Relaxed structures: Pnnm FeP2(010) on I-42d CuGaSe2(103)

4 cells of FeP2(010) on 1 of CuGaSe2(103), with [001] along [010]; the film is strained by +3.2% and +2.1% in the plane and −0.8% along its normal. The learned potential PET-MAD placed the film on the substrate, for up to three pairs of terminations. DFT then relaxed up to 6 Å on each side of the interface, with the rest of the substrate held and the rest of the film rigid, and the same atoms of each slab alone.

The interface (16 Cu, 32 Fe, 16 Ga, 64 P and 32 Se atoms), relaxed in r2SCAN+rVV10:
160
Lattice="5.5943 0 0 -2.7971 10.0444 0 0 0 60.48" pbc="T T F"
Se 4.053 0.865 7.073
Se 1.378 7.05 7.917
Ga 2.309 9.265 8.164
Se 1.384 3.21 8.825
Cu 2.961 1.285 9.128
Ga 2.435 5.297 9.081
Se -1.388 9.44 9.641
Cu 0.094 7.519 9.912
Se -1.287 5.599 10.486
Ga 0.019 3.526 10.781
Se 4.153 1.66 11.196
Ga 2.824 9.808 11.586
Se 1.391 7.875 11.932
Cu 2.785 5.951 12.32
Se 1.42 4.018 12.733
Cu 2.797 2.091 13.117
Se 1.399 0.182 13.514
Ga 0 8.282 13.886
Se -1.42 6.355 14.27
Ga 0 4.428 14.655
Se 4.196 2.483 15.027
Cu 0 0.574 15.423
Se 1.42 8.691 15.808
Cu 2.797 6.765 16.192
Se 1.399 4.856 16.588
Ga 2.797 2.911 16.961
Se 1.377 0.984 17.345
Ga 0 9.101 17.729
Se -1.399 7.157 18.102
Cu 0 5.248 18.498
Se 4.217 3.321 18.882
Cu 0 1.394 19.267
Se 1.399 9.53 19.663
Ga 2.797 7.585 20.035
Se 1.377 5.658 20.419
Ga 2.797 3.731 20.804
Se 1.399 1.786 21.176
Cu 0 9.921 21.572
Se -1.377 7.995 21.957
Cu 0 6.068 22.341
Se 4.196 4.159 22.737
Ga 0 2.214 23.11
Se 4.174 0.287 23.494
Ga 2.797 8.405 23.878
Se 1.399 6.46 24.251
Cu 2.797 4.551 24.647
Se 1.42 2.624 25.031
Cu 2.797 0.697 25.416
Se -1.399 8.832 25.812
Ga 0.071 6.916 26.285
Se 4.196 4.99 26.631
Ga 0.039 3.065 26.951
Se 4.226 1.132 27.261
Cu 2.612 9.141 27.643
Se 1.509 7.18 28.326
Cu 3.068 5.363 28.75
Se 1.498 3.477 28.868
Ga 2.812 1.49 29.219
Se -1.162 9.476 29.159
Ga 0.092 7.811 30.386
Cu 2.468 9.058 30.363
Cu -0.122 3.472 30.581
Se -1.233 5.803 30.722
Se 4.408 1.283 30.958
P 2.69 3.759 32.531
P 0.013 8.773 32.641
P 2.734 8.78 32.561
P 0.063 3.752 32.732
Fe 4.154 0.385 33.336
Fe -1.424 5.326 33.334
Fe 1.377 0.295 33.369
Fe 1.4 5.365 33.446
P 2.753 2.038 33.997
P -0.026 7.009 34.015
P 2.796 7.032 33.987
P -0.007 1.978 34.065
P 1.393 4.537 35.413
P 4.174 4.527 35.365
P -1.41 9.548 35.377
P 1.379 9.567 35.375
Fe -0.012 2.885 36.102
Fe 2.785 2.893 36.094
Fe -0.013 7.918 36.082
Fe 2.788 7.925 36.075
P 1.395 1.258 36.819
P 4.18 1.256 36.827
P -1.411 6.275 36.812
P 1.391 6.291 36.83
P -0.01 3.755 38.166
P 2.787 3.755 38.166
P -0.01 8.777 38.166
P 2.787 8.777 38.166
Fe 1.388 0.372 38.886
Fe 4.185 0.372 38.886
Fe -1.409 5.394 38.886
Fe 1.388 5.394 38.886
P -0.009 2.015 39.609
P 2.788 2.015 39.609
P -0.009 7.037 39.609
P 2.788 7.037 39.609
P 1.389 4.524 40.95
P 4.187 4.524 40.95
P -1.408 9.547 40.95
P 1.389 9.547 40.95
Fe -0.008 2.886 41.675
Fe 2.789 2.886 41.675
Fe -0.008 7.908 41.675
Fe 2.789 7.908 41.675
P 1.388 1.243 42.394
P 4.186 1.243 42.394
P -1.409 6.265 42.394
P 1.388 6.265 42.394
P -0.01 3.755 43.743
P 2.787 3.755 43.743
P -0.01 8.777 43.743
P 2.787 8.777 43.743
Fe 1.388 0.372 44.463
Fe 4.185 0.372 44.463
Fe -1.409 5.394 44.463
Fe 1.388 5.394 44.463
P -0.009 2.015 45.186
P 2.788 2.015 45.186
P -0.009 7.037 45.186
P 2.788 7.037 45.186
P 1.389 4.524 46.527
P 4.187 4.524 46.527
P -1.408 9.547 46.527
P 1.389 9.547 46.527
Fe -0.008 2.886 47.252
Fe 2.789 2.886 47.252
Fe -0.008 7.908 47.252
Fe 2.789 7.908 47.252
P 1.388 1.243 47.972
P 4.186 1.243 47.972
P -1.409 6.265 47.972
P 1.388 6.265 47.972
P -0.01 3.769 49.304
P 2.788 3.769 49.304
P -0.01 8.791 49.304
P 2.788 8.791 49.304
Fe 1.388 0.372 50.023
Fe 4.185 0.372 50.023
Fe -1.409 5.394 50.023
Fe 1.388 5.394 50.023
P -0.01 2.009 50.711
P 2.787 2.009 50.711
P -0.01 7.031 50.711
P 2.787 7.031 50.711
P 1.387 4.462 52.096
P 4.184 4.462 52.096
P -1.41 9.484 52.096
P 1.387 9.484 52.096
Fe -0.009 2.797 52.694
Fe 2.788 2.797 52.694
Fe -0.009 7.819 52.694
Fe 2.788 7.819 52.694
P 1.383 1.245 53.436
P 4.18 1.245 53.436
P -1.414 6.267 53.436
P 1.383 6.267 53.436

The strained slab of Pnnm FeP2(010) alone (32 Fe and 64 P atoms), relaxed in r2SCAN+rVV10:
96
Lattice="5.5943 0 0 -2.7971 10.0444 0 0 0 34.56" pbc="T T F"
P 0.228 3.747 6.758
P 3.025 3.747 6.758
P 0.226 8.77 6.758
P 3.023 8.77 6.758
Fe 1.624 0.276 7.629
Fe 4.421 0.276 7.629
Fe -1.171 5.298 7.629
Fe 1.626 5.298 7.629
P 0.226 1.991 8.191
P 3.023 1.991 8.191
P 0.228 7.013 8.191
P 3.025 7.013 8.191
P -1.171 4.479 9.593
P 1.626 4.479 9.593
P -1.173 9.501 9.593
P 1.624 9.501 9.593
Fe 0.228 2.842 10.304
Fe 3.025 2.842 10.304
Fe 0.225 7.864 10.304
Fe 3.023 7.864 10.304
P 1.626 1.207 11.027
P 4.423 1.207 11.027
P -1.173 6.229 11.027
P 1.624 6.229 11.027
P 0.227 3.697 12.377
P 3.024 3.697 12.377
P 0.227 8.719 12.377
P 3.024 8.719 12.377
Fe 1.625 0.314 13.098
Fe 4.422 0.314 13.098
Fe -1.172 5.336 13.098
Fe 1.625 5.336 13.098
P 0.228 1.957 13.82
P 3.025 1.957 13.82
P 0.228 6.979 13.82
P 3.025 6.979 13.82
P -1.171 4.466 15.162
P 1.626 4.466 15.162
P -1.171 9.489 15.162
P 1.626 9.489 15.162
Fe 0.229 2.828 15.886
Fe 3.026 2.828 15.886
Fe 0.229 7.85 15.886
Fe 3.026 7.85 15.886
P 1.625 1.185 16.606
P 4.422 1.185 16.606
P -1.172 6.207 16.606
P 1.625 6.207 16.606
P 0.227 3.697 17.954
P 3.024 3.697 17.954
P 0.227 8.719 17.954
P 3.024 8.719 17.954
Fe 1.625 0.314 18.675
Fe 4.422 0.314 18.675
Fe -1.172 5.336 18.675
Fe 1.625 5.336 18.675
P 0.228 1.957 19.397
P 3.025 1.957 19.397
P 0.228 6.979 19.397
P 3.025 6.979 19.397
P -1.171 4.466 20.739
P 1.626 4.466 20.739
P -1.171 9.489 20.739
P 1.626 9.489 20.739
Fe 0.229 2.828 21.463
Fe 3.026 2.828 21.463
Fe 0.229 7.85 21.463
Fe 3.026 7.85 21.463
P 1.625 1.185 22.183
P 4.422 1.185 22.183
P -1.172 6.207 22.183
P 1.625 6.207 22.183
P 0.227 3.711 23.515
P 3.024 3.711 23.515
P 0.227 8.733 23.515
P 3.024 8.733 23.515
Fe 1.625 0.314 24.235
Fe 4.422 0.314 24.235
Fe -1.173 5.336 24.235
Fe 1.625 5.336 24.235
P 0.227 1.951 24.922
P 3.024 1.951 24.922
P 0.227 6.973 24.922
P 3.024 6.973 24.922
P -1.173 4.404 26.308
P 1.624 4.404 26.308
P -1.173 9.426 26.308
P 1.624 9.426 26.308
Fe 0.228 2.739 26.906
Fe 3.025 2.739 26.906
Fe 0.228 7.761 26.906
Fe 3.025 7.761 26.906
P 1.619 1.187 27.647
P 4.417 1.187 27.647
P -1.178 6.209 27.647
P 1.619 6.209 27.647

The interface (16 Cu, 32 Fe, 16 Ga, 64 P and 32 Se atoms), relaxed in r2SCAN+rVV10:
160
Lattice="5.5943 0 0 -2.7971 10.0444 0 0 0 60.48" pbc="T T F"
Se -1.743 9.321 7.13
Cu 2.649 0.664 7.841
Se -1.509 5.571 7.769
Cu -0.469 7.651 8.237
Ga -0.432 3.937 8.939
Se 4.246 1.71 9.037
Ga 2.873 9.735 9.241
Se 1.408 7.808 9.67
Cu 3.032 5.923 9.884
Se 1.428 4.074 10.442
Cu 2.714 2.082 10.875
Se 1.384 0.133 11.254
Ga 0.028 8.256 11.6
Se -1.431 6.341 11.981
Ga 0 4.428 12.385
Se 4.196 2.483 12.757
Cu 0 0.574 13.154
Se 1.42 8.691 13.538
Cu 2.797 6.765 13.922
Se 1.399 4.856 14.318
Ga 2.797 2.911 14.691
Se 1.377 0.984 15.075
Ga 0 9.101 15.459
Se -1.399 7.157 15.832
Cu 0 5.248 16.228
Se 4.217 3.321 16.612
Cu 0 1.394 16.997
Se 1.399 9.53 17.393
Ga 2.797 7.585 17.765
Se 1.377 5.658 18.15
Ga 2.797 3.731 18.534
Se 1.399 1.786 18.906
Cu 0 9.921 19.303
Se -1.377 7.995 19.687
Cu 0 6.068 20.071
Se 4.196 4.159 20.467
Ga 0 2.214 20.84
Se 4.174 0.287 21.224
Ga 2.797 8.405 21.608
Se 1.399 6.46 21.981
Cu 2.797 4.551 22.377
Se 1.42 2.624 22.761
Cu 2.797 0.697 23.146
Se -1.399 8.832 23.542
Ga 0 6.888 23.914
Se 4.174 4.961 24.299
Ga 0 3.034 24.683
Se 4.196 1.089 25.055
Cu 2.797 9.225 25.452
Se 1.439 7.276 25.83
Cu 2.875 5.385 26.296
Se 1.381 3.521 26.657
Ga 2.77 1.569 26.918
Se -1.361 9.636 27.298
Ga 0.03 7.692 27.756
Se -1.417 5.82 28.294
Se 4.323 1.992 28.71
Cu 0.104 4.011 28.699
Cu 2.704 10.005 29.047
Se 1.318 8.221 29.673
Ga 2.789 6.369 30.284
Ga 2.793 2.104 30.497
Se 1.539 4.237 30.669
Se 1.138 0.369 31.046
P 0.412 7.042 32.498
P 3.301 7.055 32.562
P 3.384 2.107 32.717
P 0.529 1.942 32.809
Fe 1.807 3.622 33.303
Fe 1.841 8.623 33.347
Fe -0.943 8.713 33.305
Fe -0.79 3.616 33.369
P 3.285 0.273 33.992
P 3.29 5.281 33.955
P 0.492 5.354 33.987
P 0.449 0.203 34.122
P -0.906 7.84 35.339
P 1.877 2.827 35.36
P 4.698 2.821 35.376
P 1.865 7.828 35.358
Fe 3.285 6.21 36.039
Fe 0.475 1.163 36.094
Fe 3.277 1.189 36.058
Fe 0.485 6.202 36.065
P -0.909 4.577 36.798
P 1.879 4.572 36.794
P -0.908 9.586 36.8
P 1.87 9.587 36.806
P 0.482 2.042 38.14
P 3.279 2.042 38.14
P 0.482 7.064 38.14
P 3.279 7.064 38.14
Fe -0.917 3.681 38.86
Fe 1.88 3.681 38.86
Fe -0.917 8.704 38.86
Fe 1.88 8.704 38.86
P 0.484 0.302 39.582
P 3.281 0.302 39.582
P 0.484 5.324 39.582
P 3.281 5.324 39.582
P 1.882 2.812 40.924
P 4.679 2.812 40.924
P -0.915 7.834 40.924
P 1.882 7.834 40.924
Fe 0.484 1.173 41.649
Fe 3.281 1.173 41.649
Fe 0.484 6.195 41.649
Fe 3.281 6.195 41.649
P -0.917 4.552 42.368
P 1.881 4.552 42.368
P -0.917 9.574 42.368
P 1.881 9.574 42.368
P 0.482 2.042 43.717
P 3.279 2.042 43.717
P 0.482 7.064 43.717
P 3.279 7.064 43.717
Fe -0.917 3.681 44.437
Fe 1.88 3.681 44.437
Fe -0.917 8.704 44.437
Fe 1.88 8.704 44.437
P 0.484 0.302 45.159
P 3.281 0.302 45.159
P 0.484 5.324 45.159
P 3.281 5.324 45.159
P 1.882 2.812 46.501
P 4.679 2.812 46.501
P -0.915 7.834 46.501
P 1.882 7.834 46.501
Fe 0.484 1.173 47.226
Fe 3.281 1.173 47.226
Fe 0.484 6.195 47.226
Fe 3.281 6.195 47.226
P -0.917 4.552 47.945
P 1.881 4.552 47.945
P -0.917 9.574 47.945
P 1.881 9.574 47.945
P 0.483 2.056 49.277
P 3.28 2.056 49.277
P 0.483 7.078 49.277
P 3.28 7.078 49.277
Fe -0.917 3.681 49.997
Fe 1.88 3.681 49.997
Fe -0.917 8.703 49.997
Fe 1.88 8.703 49.997
P 0.482 0.296 50.684
P 3.279 0.296 50.684
P 0.482 5.318 50.684
P 3.279 5.318 50.684
P 1.879 2.748 52.07
P 4.677 2.748 52.07
P -0.918 7.771 52.07
P 1.879 7.771 52.07
Fe 0.484 1.084 52.668
Fe 3.281 1.084 52.668
Fe 0.484 6.106 52.668
Fe 3.281 6.106 52.668
P -0.922 4.554 53.41
P 1.875 4.554 53.41
P -0.922 9.576 53.41
P 1.875 9.576 53.41
